Relaxed structures from a DFT study of Si on Ti's site at the coherent twin boundary through the cations on (111) in TiN (Fm-3m)

They can include metastable forms and reference structures, such as a clean host or a free molecule. Learned potentials proposed many of the starting structures, and made any amorphous part.

A guest at one site (N126SiTi125), relaxed in r2SCAN:
252
Lattice="8.9782 0 0 -4.4891 7.7754 0 0 0 34.3876" pbc="T T T"
Ti 4.489 0.863 1.146
Ti 7.482 0.863 1.146
Ti 0.001 3.456 1.146
Ti 2.992 3.456 1.146
Ti 5.985 3.456 1.147
Ti -1.495 6.048 1.146
Ti 4.488 6.048 1.146
Ti 1.496 0.864 1.159
Ti 1.496 6.048 1.154
N -0.003 1.729 2.365
N 2.996 1.729 2.365
N 5.985 1.729 2.369
N -1.497 4.319 2.369
N 1.496 4.321 2.371
N 4.49 4.319 2.369
N -2.993 6.908 2.365
N 0.001 6.911 2.371
N 2.992 6.911 2.371
Ti 0 0 3.578
Ti 2.993 0 3.578
Ti 5.985 0.007 3.594
Ti -1.486 2.586 3.593
Ti 1.496 2.592 3.578
Ti 4.479 2.586 3.593
Ti -2.993 5.195 3.593
Ti -0.006 5.18 3.594
Ti 2.999 5.18 3.594
N 1.496 0.864 4.798
N 4.492 0.857 4.822
N 7.479 0.857 4.822
N 0.004 3.462 4.822
N 2.989 3.462 4.822
N 5.985 3.456 4.816
N -1.489 6.048 4.822
N 1.496 6.048 4.831
N 4.482 6.048 4.822
Ti -0.003 1.73 6.006
Ti 2.996 1.73 6.006
Ti 5.985 1.732 6.043
Ti -1.5 4.317 6.043
Ti 1.496 4.326 6.04
Ti 4.493 4.317 6.043
Ti -2.993 6.908 6.006
Ti 0.006 6.908 6.04
Ti 2.987 6.908 6.04
N 5.985 0.001 7.232
N -1.491 2.589 7.231
N 4.484 2.589 7.231
N -2.993 5.19 7.231
N -0.001 5.183 7.232
N 2.994 5.183 7.232
N 0.095 0.055 7.281
N 2.898 0.055 7.281
N 1.496 2.482 7.281
Si 1.496 0.864 8.524
Ti 4.516 0.863 8.524
Ti 7.455 0.863 8.524
Ti -0.013 3.48 8.524
Ti 3.005 3.48 8.524
Ti 5.985 3.456 8.524
Ti -1.482 6.025 8.524
Ti 1.496 6.048 8.524
Ti 4.475 6.025 8.524
N 5.985 0.001 9.816
N 0.095 0.055 9.768
N 2.898 0.055 9.768
N 1.496 2.482 9.768
N -1.491 2.589 9.818
N 4.484 2.589 9.818
N -2.993 5.19 9.818
N -0.001 5.183 9.816
N 2.994 5.183 9.816
Ti -0.003 1.73 11.042
Ti 2.996 1.73 11.042
Ti 5.985 1.732 11.006
Ti -1.5 4.317 11.006
Ti 1.496 4.326 11.008
Ti 4.493 4.317 11.006
Ti -2.993 6.908 11.042
Ti 0.006 6.908 11.008
Ti 2.987 6.908 11.008
N 4.492 0.857 12.226
N 7.479 0.857 12.226
N 0.004 3.462 12.226
N 2.989 3.462 12.226
N 5.985 3.456 12.233
N -1.489 6.048 12.226
N 1.496 6.048 12.217
N 4.482 6.048 12.226
N 1.496 0.864 12.25
Ti 0 0 13.471
Ti 2.993 0 13.471
Ti 5.985 0.007 13.455
Ti -1.486 2.586 13.456
Ti 1.496 2.592 13.471
Ti 4.479 2.586 13.456
Ti -2.993 5.195 13.456
Ti -0.006 5.18 13.455
Ti 2.999 5.18 13.455
N -0.003 1.729 14.683
N 2.996 1.729 14.683
N 5.985 1.729 14.679
N -1.497 4.319 14.679
N 1.496 4.321 14.678
N 4.49 4.319 14.679
N -2.993 6.908 14.683
N 0.001 6.911 14.678
N 2.992 6.911 14.678
Ti 1.496 0.864 15.889
Ti 4.489 0.863 15.903
Ti 7.482 0.863 15.903
Ti 0.001 3.456 15.903
Ti 2.992 3.456 15.903
Ti 5.985 3.456 15.901
Ti -1.495 6.048 15.903
Ti 1.496 6.048 15.895
Ti 4.488 6.048 15.903
N 0.001 0.001 17.123
N 2.992 0.001 17.123
N 5.985 0 17.122
N -1.497 2.592 17.12
N 1.496 2.59 17.123
N 4.49 2.592 17.12
N -2.993 5.183 17.12
N 0 5.184 17.122
N 2.993 5.184 17.122
Ti -0.003 1.729 18.345
Ti 2.995 1.729 18.345
Ti 5.985 1.729 18.343
Ti -1.498 4.319 18.343
Ti 1.496 4.323 18.346
Ti 4.49 4.319 18.343
Ti -2.993 6.909 18.345
Ti 0.003 6.91 18.346
Ti 2.99 6.91 18.346
N 1.496 0.864 19.56
N 4.489 0.863 19.563
N 7.482 0.863 19.563
N 0.001 3.456 19.563
N 2.992 3.456 19.563
N 5.985 3.456 19.564
N -1.496 6.048 19.563
N 1.496 6.048 19.564
N 4.489 6.048 19.563
Ti 0.002 0.001 20.781
Ti 2.99 0.001 20.781
Ti 5.985 0.001 20.776
Ti -1.496 2.591 20.778
Ti 1.496 2.589 20.781
Ti 4.488 2.591 20.778
Ti -2.993 5.184 20.778
Ti -0.001 5.183 20.776
Ti 2.994 5.183 20.776
N -0.001 1.728 22.015
N 2.994 1.728 22.015
N 5.985 1.728 22.015
N -1.497 4.319 22.015
N 1.496 4.321 22.015
N 4.49 4.319 22.015
N -2.993 6.91 22.015
N 0.001 6.911 22.015
N 2.992 6.911 22.015
Ti 1.496 0.864 23.232
Ti 4.488 0.864 23.234
Ti 7.483 0.864 23.234
Ti 0 3.454 23.234
Ti 2.992 3.454 23.234
Ti 5.985 3.456 23.237
Ti -1.498 6.049 23.234
Ti 1.496 6.048 23.238
Ti 4.49 6.049 23.234
N 0 0 24.424
N 2.993 0 24.424
N 5.985 0 24.423
N -1.497 2.592 24.424
N 1.496 2.592 24.424
N 4.49 2.592 24.424
N -2.993 5.183 24.424
N 0 5.184 24.423
N 2.993 5.184 24.423
Ti 0 1.728 25.718
Ti 2.993 1.728 25.718
Ti 5.985 1.727 25.718
Ti -1.496 4.32 25.718
Ti 1.496 4.32 25.718
Ti 4.489 4.32 25.718
Ti -2.993 6.911 25.718
Ti 0 6.911 25.718
Ti 2.993 6.911 25.718
N 0 0 27.012
N 2.993 0 27.012
N 5.985 0 27.013
N -1.497 2.592 27.012
N 1.496 2.592 27.012
N 4.49 2.592 27.012
N -2.993 5.183 27.012
N 0 5.184 27.013
N 2.993 5.184 27.013
Ti 1.496 0.864 28.204
Ti 4.488 0.864 28.202
Ti 7.483 0.864 28.202
Ti 0 3.454 28.202
Ti 2.992 3.454 28.202
Ti 5.985 3.456 28.199
Ti -1.498 6.049 28.202
Ti 1.496 6.048 28.198
Ti 4.49 6.049 28.202
N -0.001 1.728 29.421
N 2.994 1.728 29.421
N 5.985 1.728 29.421
N -1.497 4.319 29.421
N 1.496 4.321 29.421
N 4.49 4.319 29.421
N -2.993 6.91 29.421
N 0.001 6.911 29.421
N 2.992 6.911 29.421
Ti 0.002 0.001 30.655
Ti 2.99 0.001 30.655
Ti 5.985 0.001 30.66
Ti -1.496 2.591 30.658
Ti 1.496 2.589 30.655
Ti 4.488 2.591 30.658
Ti -2.993 5.184 30.658
Ti -0.001 5.183 30.66
Ti 2.994 5.183 30.66
N 1.496 0.864 31.876
N 4.489 0.863 31.873
N 7.482 0.863 31.873
N 0.001 3.456 31.873
N 2.992 3.456 31.873
N 5.985 3.456 31.872
N -1.496 6.048 31.873
N 1.496 6.048 31.872
N 4.489 6.048 31.873
Ti -0.003 1.729 33.091
Ti 2.995 1.729 33.091
Ti 5.985 1.729 33.093
Ti -1.498 4.319 33.093
Ti 1.496 4.323 33.09
Ti 4.49 4.319 33.093
Ti -2.993 6.909 33.091
Ti 0.003 6.91 33.09
Ti 2.99 6.91 33.09
N 0.001 0.001 34.313
N 2.992 0.001 34.313
N 5.985 0 34.314
N -1.497 2.592 34.316
N 1.496 2.59 34.313
N 4.49 2.592 34.316
N -2.993 5.183 34.316
N 0 5.184 34.314
N 2.993 5.184 34.314

A guest at one site (N126SiTi125), relaxed in r2SCAN:
252
Lattice="8.9782 0 0 -4.4891 7.7754 0 0 0 34.3876" pbc="T T T"
Ti 4.523 0.842 1.136
Ti 7.516 0.847 1.138
Ti 0.034 3.439 1.138
Ti 3.026 3.44 1.136
Ti 6.022 3.438 1.141
Ti -1.458 6.033 1.136
Ti 4.522 6.031 1.136
Ti 1.532 0.846 1.155
Ti 1.533 6.029 1.151
N 0.034 1.711 2.358
N 3.034 1.712 2.356
N 6.026 1.711 2.365
N -1.459 4.298 2.365
N 1.535 4.303 2.366
N 4.527 4.301 2.358
N -2.956 6.888 2.356
N 0.043 6.889 2.365
N 3.029 6.891 2.366
Ti -1.437 2.56 3.603
Ti 1.532 2.573 3.569
Ti 4.52 2.569 3.581
Ti -2.955 5.172 3.581
Ti 0.03 5.155 3.593
Ti 3.046 5.156 3.604
Ti -4.453 7.758 3.569
Ti -1.456 7.755 3.565
Ti 1.539 7.768 3.593
N 1.538 0.843 4.787
N 4.547 0.834 4.806
N 7.524 0.833 4.824
N 0.05 3.439 4.824
N 6.029 3.434 4.815
N 3.032 3.45 4.811
N -1.44 6.017 4.806
N 1.548 6.021 4.835
N 4.516 6.02 4.811
Ti 3.078 1.734 5.935
Ti -2.953 6.839 5.935
Ti 0.035 1.71 5.99
Ti 6.04 1.705 6.043
Ti -1.447 4.288 6.043
Ti 1.544 4.303 6.045
Ti 0.057 6.882 6.034
Ti 3.033 6.883 6.045
Ti 4.54 4.293 6.052
N 2.994 0.002 7.178
N -1.44 2.562 7.241
N 4.521 2.574 7.228
N -2.959 5.17 7.228
N 0.038 5.156 7.238
N 3.024 5.169 7.246
N 1.541 7.761 7.238
N 0.221 0.041 7.35
N 1.574 2.384 7.35
Si 1.694 0.753 8.182
Ti 4.548 0.871 8.511
Ti 6 3.45 8.523
Ti -1.47 5.997 8.511
Ti 1.498 6.049 8.53
Ti 7.476 0.852 8.573
Ti 0.01 3.471 8.573
Ti 3.012 3.486 8.566
Ti 4.475 6.019 8.566
N 2.745 0.146 9.632
N 5.954 0.016 9.828
N 4.464 2.606 9.82
N 7.467 2.603 9.829
N -0.027 5.207 9.828
N 2.969 5.2 9.839
N 5.963 5.203 9.82
N 1.466 2.686 9.891
N 4.395 7.759 9.891
Ti -0.014 1.739 10.984
Ti 2.921 1.774 11.01
Ti 5.942 1.759 11.014
Ti -1.542 4.346 11.014
Ti 4.462 4.338 11.021
Ti 1.45 4.371 11.039
Ti -0.026 6.93 11.029
Ti 2.928 6.93 11.039
Ti -3.066 6.955 11.01
N 1.457 0.889 12.24
N 4.445 0.889 12.221
N 7.444 0.89 12.241
N -0.039 3.48 12.241
N 2.956 3.489 12.241
N 5.953 3.477 12.242
N -1.537 6.078 12.221
N 4.445 6.067 12.241
N 1.437 6.084 12.255
Ti 2.954 0.025 13.46
Ti 5.936 0.022 13.476
Ti 8.947 0.025 13.476
Ti 1.461 2.611 13.476
Ti 4.451 2.603 13.462
Ti 7.448 2.614 13.475
Ti -0.042 5.22 13.476
Ti 2.957 5.207 13.478
Ti 5.959 5.216 13.462
N 2.96 1.75 14.684
N -0.036 1.751 14.687
N 5.953 1.754 14.688
N -1.533 4.339 14.688
N 1.459 4.341 14.688
N 4.456 4.342 14.682
N -3.026 6.933 14.684
N -0.041 6.938 14.688
N 2.958 6.937 14.688
Ti 1.464 0.885 15.897
Ti 4.459 0.886 15.9
Ti 7.452 0.885 15.904
Ti -0.03 3.476 15.904
Ti 2.961 3.478 15.906
Ti 5.951 3.479 15.908
Ti -1.529 6.067 15.9
Ti 1.466 6.068 15.908
Ti 4.456 6.068 15.906
N 2.965 0.019 17.127
N 5.957 0.019 17.127
N 8.952 0.019 17.127
N 1.469 2.609 17.127
N 4.46 2.61 17.126
N 7.454 2.611 17.126
N -0.029 5.203 17.127
N 2.965 5.202 17.129
N 5.958 5.204 17.126
Ti -0.025 1.745 18.35
Ti 5.962 1.745 18.349
Ti -1.521 4.336 18.349
Ti 4.466 4.336 18.347
Ti 2.97 1.747 18.352
Ti 1.473 4.337 18.35
Ti -3.018 6.926 18.352
Ti -0.023 6.927 18.355
Ti 2.969 6.928 18.35
N 1.476 0.879 19.564
N 4.468 0.879 19.566
N 7.461 0.878 19.567
N -0.02 3.471 19.567
N 2.972 3.471 19.566
N 5.964 3.471 19.566
N -1.517 6.063 19.566
N 1.475 6.062 19.566
N 4.468 6.062 19.566
Ti 2.975 0.013 20.781
Ti 5.967 0.013 20.779
Ti 8.963 0.014 20.781
Ti 1.479 2.602 20.781
Ti 4.471 2.603 20.779
Ti 7.465 2.604 20.779
Ti -0.018 5.197 20.779
Ti 2.975 5.197 20.776
Ti 5.969 5.197 20.779
N -0.014 1.739 22.017
N 2.979 1.739 22.016
N 5.972 1.739 22.017
N -1.51 4.33 22.017
N 1.483 4.33 22.017
N 4.476 4.33 22.017
N -3.007 6.922 22.016
N -0.012 6.921 22.017
N 2.979 6.922 22.017
Ti 1.486 0.873 23.235
Ti 4.477 0.873 23.235
Ti 7.472 0.873 23.237
Ti -0.01 3.464 23.237
Ti 2.982 3.464 23.237
Ti 5.975 3.465 23.239
Ti -1.508 6.058 23.235
Ti 1.485 6.057 23.239
Ti 4.48 6.057 23.237
N 2.987 0.006 24.424
N 5.979 0.006 24.423
N 8.972 0.006 24.423
N 1.49 2.598 24.423
N 4.483 2.598 24.424
N 7.475 2.598 24.423
N -0.006 5.19 24.423
N 2.986 5.19 24.423
N 5.98 5.19 24.424
Ti 0.001 1.73 25.716
Ti 2.995 1.73 25.716
Ti 5.987 1.729 25.716
Ti -1.494 4.322 25.716
Ti 1.498 4.321 25.716
Ti 4.49 4.322 25.716
Ti -2.991 6.913 25.716
Ti 0.002 6.913 25.717
Ti 2.995 6.913 25.716
N -1.487 2.589 27.01
N 1.506 2.589 27.01
N 4.499 2.59 27.01
N -2.984 5.181 27.01
N 0.009 5.181 27.011
N 3.002 5.181 27.011
N -4.48 7.773 27.01
N -1.487 7.773 27.011
N 1.506 7.773 27.011
Ti 1.51 0.859 28.204
Ti 4.501 0.859 28.201
Ti 7.498 0.86 28.202
Ti 0.014 3.448 28.202
Ti 3.006 3.449 28.203
Ti 5.999 3.451 28.198
Ti -1.484 6.043 28.201
Ti 1.51 6.043 28.196
Ti 4.504 6.044 28.203
N 0.016 1.722 29.419
N 3.011 1.722 29.419
N 6.002 1.721 29.418
N -1.48 4.313 29.418
N 1.513 4.315 29.418
N 4.507 4.312 29.418
N -2.976 6.903 29.419
N 0.018 6.904 29.419
N 3.008 6.904 29.418
Ti -1.479 7.768 30.649
Ti -1.475 2.582 30.653
Ti 1.516 2.579 30.65
Ti 4.509 2.582 30.653
Ti -2.972 5.175 30.653
Ti 0.02 5.174 30.657
Ti 3.015 5.174 30.656
Ti -4.466 7.769 30.65
Ti 1.517 7.768 30.657
N 1.521 0.853 31.872
N 4.513 0.852 31.87
N 7.507 0.852 31.87
N 0.025 3.444 31.87
N 3.016 3.444 31.87
N 6.009 3.445 31.868
N -1.472 6.037 31.87
N 1.52 6.037 31.867
N 4.513 6.038 31.87
Ti 0.025 1.717 33.087
Ti 3.024 1.717 33.087
Ti 6.013 1.717 33.09
Ti -1.471 4.305 33.09
Ti 1.524 4.312 33.088
Ti 4.518 4.306 33.09
Ti -2.965 6.895 33.087
Ti 0.031 6.896 33.088
Ti 3.015 6.896 33.088
N -1.466 2.577 34.31
N 1.527 2.575 34.308
N 4.522 2.577 34.312
N -2.961 5.167 34.312
N 0.032 5.168 34.31
N 3.023 5.169 34.309
N -4.457 7.761 34.308
N -1.467 7.762 34.306
N 1.528 7.76 34.31

A guest at one site (N126SiTi125), relaxed in r2SCAN:
252
Lattice="8.9782 0 0 -4.4891 7.7754 0 0 0 34.3876" pbc="T T T"
Ti 1.5 0.869 1.164
Ti 4.483 0.869 1.164
Ti 7.48 0.877 1.171
Ti 0.005 3.455 1.167
Ti 2.991 3.453 1.164
Ti 5.978 3.455 1.167
Ti 1.486 6.045 1.171
Ti 4.497 6.045 1.171
Ti -1.498 6.058 1.167
N -0.001 1.724 2.385
N 2.991 1.73 2.378
N 5.984 1.724 2.385
N -1.498 4.322 2.376
N 1.5 4.325 2.385
N 4.482 4.325 2.385
N -2.999 6.917 2.385
N 0.004 6.917 2.385
N 2.991 6.914 2.385
Ti -1.498 2.599 3.597
Ti 1.485 2.6 3.57
Ti 4.498 2.6 3.57
Ti -2.99 5.184 3.597
Ti -0.005 5.184 3.597
Ti 2.991 5.206 3.593
Ti -1.498 7.766 3.57
Ti 1.512 7.768 3.593
Ti 4.471 7.768 3.593
N 7.481 0.865 4.826
N 0 3.458 4.829
N 5.983 3.458 4.829
N -1.498 6.051 4.829
N 1.496 6.051 4.826
N 4.487 6.051 4.826
N 1.603 0.929 4.901
N 4.38 0.929 4.901
N 2.991 3.334 4.901
Ti -0.021 1.73 6.046
Si 2.991 1.73 6.046
Ti 6.004 1.73 6.046
Ti -1.498 4.322 6.049
Ti 1.486 4.339 6.046
Ti 4.497 4.34 6.046
Ti -3.005 6.897 6.046
Ti 0.009 6.897 6.046
Ti 2.992 6.914 6.05
N 2.991 0.152 7.135
N 1.625 2.52 7.135
N 4.359 2.52 7.135
N -0.001 0.003 7.232
N 5.984 0.003 7.232
N -1.498 2.6 7.24
N -2.989 5.183 7.24
N -0.006 5.183 7.24
N 2.991 5.186 7.232
Ti 1.494 0.866 8.523
Ti 4.489 0.866 8.523
Ti 7.481 0.869 8.522
Ti -0.005 3.46 8.538
Ti 2.992 3.459 8.523
Ti 5.988 3.46 8.538
Ti -1.497 6.046 8.538
Ti 1.493 6.049 8.522
Ti 4.49 6.049 8.522
N -0.001 0.003 9.818
N 5.984 0.003 9.818
N -1.498 2.601 9.819
N 1.49 2.598 9.791
N 4.493 2.598 9.791
N -2.988 5.183 9.819
N -0.007 5.183 9.819
N 2.991 5.186 9.818
N -1.498 7.772 9.791
Ti -0.003 1.733 11.001
Ti 2.991 1.731 10.968
Ti 5.985 1.733 11.001
Ti -1.498 4.323 11.015
Ti 1.493 4.323 11.001
Ti 4.49 4.323 11.001
Ti -2.993 6.912 11.001
Ti -0.002 6.912 11.001
Ti 2.991 6.914 11.015
N 1.498 0.868 12.219
N 4.485 0.868 12.219
N 7.481 0.868 12.223
N 0.001 3.457 12.225
N 2.991 3.456 12.219
N 5.982 3.457 12.225
N 1.494 6.05 12.223
N 4.489 6.05 12.223
N -1.498 6.053 12.225
Ti 2.991 0.003 13.464
Ti 5.987 0.002 13.465
Ti 8.974 0.001 13.465
Ti 1.495 2.595 13.464
Ti 4.488 2.595 13.464
Ti 7.48 2.593 13.461
Ti -2.996 5.188 13.461
Ti 0.001 5.188 13.461
Ti 2.991 5.19 13.465
N -0.001 1.731 14.677
N 2.991 1.731 14.674
N 5.983 1.731 14.677
N -1.498 4.323 14.677
N 1.495 4.322 14.677
N 4.487 4.322 14.677
N -2.993 6.915 14.677
N -0.002 6.915 14.677
N 2.991 6.915 14.677
Ti 1.497 0.868 15.892
Ti 4.485 0.868 15.892
Ti 7.48 0.867 15.892
Ti -0.001 3.459 15.897
Ti 2.991 3.456 15.892
Ti 5.984 3.459 15.897
Ti -1.498 6.051 15.897
Ti 1.495 6.05 15.892
Ti 4.488 6.051 15.892
N -0.002 0.003 17.12
N 2.991 0.004 17.12
N 5.984 0.003 17.12
N -1.498 2.595 17.12
N 1.495 2.595 17.12
N 4.487 2.595 17.12
N -2.994 5.187 17.12
N -0.001 5.187 17.12
N 2.991 5.187 17.12
Ti -0.002 1.731 18.346
Ti 2.991 1.731 18.345
Ti 5.984 1.731 18.346
Ti -1.498 4.323 18.346
Ti 1.495 4.323 18.346
Ti 4.488 4.323 18.346
Ti -2.995 6.914 18.346
Ti -0.001 6.914 18.346
Ti 2.991 6.915 18.351
N 1.495 0.867 19.563
N 4.488 0.867 19.563
N 7.48 0.867 19.563
N -0.001 3.459 19.563
N 2.991 3.459 19.563
N 5.984 3.459 19.563
N -1.498 6.051 19.563
N 1.495 6.051 19.563
N 4.488 6.051 19.563
Ti -0.002 0.003 20.778
Ti 2.991 0.003 20.779
Ti 5.984 0.003 20.778
Ti -1.498 2.594 20.778
Ti 1.495 2.595 20.779
Ti 4.487 2.595 20.779
Ti -2.995 5.187 20.778
Ti -0.001 5.187 20.778
Ti 2.991 5.187 20.778
N -0.002 1.731 22.018
N 2.991 1.731 22.018
N 5.984 1.731 22.018
N -1.498 4.323 22.017
N 1.495 4.323 22.018
N 4.488 4.323 22.018
N -2.994 6.915 22.018
N -0.002 6.915 22.018
N 2.991 6.915 22.017
Ti 1.495 0.867 23.238
Ti 4.488 0.867 23.238
Ti 7.48 0.868 23.238
Ti -0.001 3.459 23.238
Ti 2.991 3.459 23.238
Ti 5.984 3.459 23.238
Ti -1.498 6.051 23.238
Ti 1.494 6.051 23.238
Ti 4.488 6.051 23.238
N -0.002 0.003 24.428
N 2.991 0.003 24.428
N 5.984 0.003 24.428
N -1.498 2.595 24.428
N 1.495 2.595 24.428
N 4.487 2.595 24.428
N -2.994 5.187 24.428
N -0.002 5.187 24.428
N 2.991 5.187 24.428
Ti -0.002 1.731 25.724
Ti 2.991 1.731 25.724
Ti 5.984 1.731 25.724
Ti -1.498 4.323 25.723
Ti 1.495 4.323 25.724
Ti 4.487 4.323 25.724
Ti -2.995 6.915 25.724
Ti -0.001 6.915 25.724
Ti 2.991 6.915 25.723
N -0.002 0.003 27.019
N 2.991 0.003 27.019
N 5.984 0.003 27.019
N -1.498 2.595 27.018
N 1.494 2.595 27.019
N 4.488 2.595 27.019
N -2.994 5.187 27.018
N -0.002 5.187 27.018
N 2.991 5.187 27.019
Ti 1.494 0.866 28.205
Ti 4.488 0.866 28.205
Ti 7.48 0.868 28.209
Ti -0.002 3.459 28.208
Ti 2.991 3.46 28.205
Ti 5.985 3.459 28.208
Ti -1.498 6.05 28.208
Ti 1.494 6.05 28.209
Ti 4.489 6.05 28.209
N 0 1.73 29.428
N 2.991 1.731 29.43
N 5.983 1.73 29.428
N -1.498 4.323 29.429
N 1.496 4.322 29.428
N 4.486 4.322 29.428
N -2.994 6.916 29.428
N -0.002 6.916 29.428
N 2.991 6.914 29.428
Ti 5.986 0.002 30.67
Ti 8.975 0.002 30.669
Ti -1.498 2.594 30.669
Ti 1.491 2.597 30.669
Ti 4.491 2.597 30.67
Ti -2.995 5.187 30.669
Ti -0.001 5.187 30.669
Ti 2.991 5.188 30.669
Ti -1.498 7.774 30.67
N 1.496 0.867 31.882
N 4.487 0.867 31.882
N 7.48 0.868 31.883
N -0.002 3.459 31.885
N 2.991 3.457 31.882
N 5.985 3.459 31.885
N -1.498 6.049 31.885
N 1.494 6.05 31.883
N 4.489 6.05 31.883
Ti -0.001 1.728 33.097
Ti 2.991 1.731 33.106
Ti 5.984 1.728 33.097
Ti -1.498 4.322 33.101
Ti 1.497 4.323 33.097
Ti 4.485 4.323 33.097
Ti -2.996 6.916 33.097
Ti 0 6.916 33.097
Ti 2.991 6.914 33.092
N 2.991 0.001 34.323
N 5.986 0.002 34.328
N 8.975 0.002 34.328
N -1.498 2.594 34.325
N 1.493 2.595 34.323
N 4.489 2.595 34.323
N -2.995 5.187 34.325
N -0.001 5.187 34.325
N 2.991 5.188 34.328
